Relaxed surfaces of RbPO3 (C2/c)

Miller indices refer to the conventional cell with roughly a = 6.2 Å, b = 11.2 Å, c = 4.6 Å, beta = 95.0°. A slab's termination, or an adsorbate's site, needn't be the most stable one. Unless it was free, the lattice is the bulk crystal's, which may come from another functional.

A (111) slab (18 O, 6 P and 6 Rb atoms), relaxed in r2SCAN:
30
Lattice="6.335 0 0 3.0157 7.1262 0 0 0 26.2149" pbc="T T F"
O 4.499 5.67 8.114
O 6.233 3.855 8.705
P 5.731 5.256 8.834
O 6.895 6.347 8.879
Rb 6.424 0.94 9.065
Rb 2.69 3.92 9.528
O 3.466 1.076 10.411
O 5.483 5.589 10.467
P 6.711 6.652 10.641
O 8.047 6.117 11.067
O 1.424 1.909 11.544
P 2.758 1.445 12.059
O 6.072 7.026 12.275
O 3.91 2.484 12.385
Rb 6.413 4.067 12.865
Rb 6.232 0.064 13.35
O 2.4 1.647 13.83
O 3.254 4.231 13.94
P 3.551 2.686 14.156
O 4.886 2.222 14.671
O 7.614 5.14 15.148
P 2.615 4.605 15.573
O 3.842 5.668 15.748
O 2.844 3.054 15.804
Rb 3.62 0.211 16.687
Rb 6.221 3.191 17.15
O 2.431 4.91 17.336
P 3.595 6.001 17.381
O 6.412 0.276 17.51
O 4.827 5.587 18.101

A (101) slab (36 O, 12 P and 12 Rb atoms), relaxed in r2SCAN:
60
Lattice="7.738 0 0 0 11.0284 0 0 0 25.6379" pbc="T T F"
O 7.15 0.89 7.903
O 3.281 4.624 7.903
Rb 4.572 1.965 8.042
Rb 0.703 3.549 8.042
O 4.126 7.053 7.996
O 0.257 9.489 7.996
O 1.921 0.465 8.248
O 5.79 5.05 8.248
P 4.299 5.62 8.342
P 0.43 10.923 8.342
Rb 1.82 7.768 9.594
Rb 5.689 8.774 9.594
P 2.085 0.679 10.025
P 5.954 4.835 10.025
O 4.487 5.556 10.018
O 7.302 5.671 10.046
O 3.433 10.871 10.046
O 0.618 10.987 10.018
O 2.113 2.175 10.056
O 5.982 3.339 10.056
O 7.322 7.463 11.746
O 3.453 9.08 11.746
O 2.151 0.394 11.797
O 6.02 5.12 11.797
P 7.369 5.963 11.845
P 3.5 10.58 11.845
O 4.87 0.335 11.981
Rb 7.382 1.991 12.039
Rb 3.513 3.523 12.039
O 1.001 5.179 11.981
Rb 4.888 7.505 13.599
Rb 1.019 9.038 13.599
O 7.4 5.849 13.657
O 3.531 10.693 13.657
P 4.901 0.449 13.793
P 1.032 5.066 13.793
O 2.381 5.908 13.841
O 6.25 10.634 13.841
O 4.947 1.949 13.892
O 1.078 3.566 13.892
O 0.045 0.041 15.62
O 4.968 0.157 15.592
O 1.099 5.357 15.592
O 3.914 5.473 15.62
P 2.446 6.193 15.613
O 2.419 7.69 15.582
O 6.288 8.853 15.582
P 6.316 10.349 15.613
Rb 2.712 2.254 16.044
Rb 6.581 3.26 16.044
P 0.232 0.105 17.296
P 4.101 5.409 17.296
O 2.611 5.979 17.39
O 6.48 10.564 17.39
O 0.406 1.539 17.642
O 4.275 3.975 17.642
Rb 7.698 7.479 17.596
Rb 3.829 9.064 17.596
O 5.12 6.404 17.734
O 1.251 10.138 17.734

A (001) slab (18 O, 6 P and 6 Rb atoms), relaxed in r2SCAN:
30
Lattice="6.2372 0 0 3.1186 5.5142 0 0 0 29.5672" pbc="T T F"
O 3.957 5.262 7.909
Rb 3.26 2.524 8.384
O 6.136 1.994 8.765
P 6.453 0.553 8.984
O 8.422 5.288 9.786
O 1.146 0.426 10.388
O 3.289 3.538 11.148
Rb 6.334 3.572 11.132
P 3.207 5.034 11.239
O 5.278 0.253 12.173
O 4.272 5.219 12.681
Rb 3.256 1.995 13.547
P 6.371 0.5 13.608
O 6.354 2.003 13.583
O 8.473 5.213 14.537
O 1.216 0.301 15.031
O 3.336 3.512 15.984
Rb 6.433 3.52 16.02
P 3.318 5.014 15.959
O 5.418 0.295 16.886
O 4.411 5.262 17.394
P 6.483 0.48 18.328
Rb 3.356 1.942 18.435
O 6.401 1.977 18.419
O 8.544 5.088 19.179
O 1.267 0.226 19.781
P 3.237 4.961 20.583
O 3.554 3.52 20.802
Rb 6.43 2.99 21.183
O 5.733 0.252 21.658
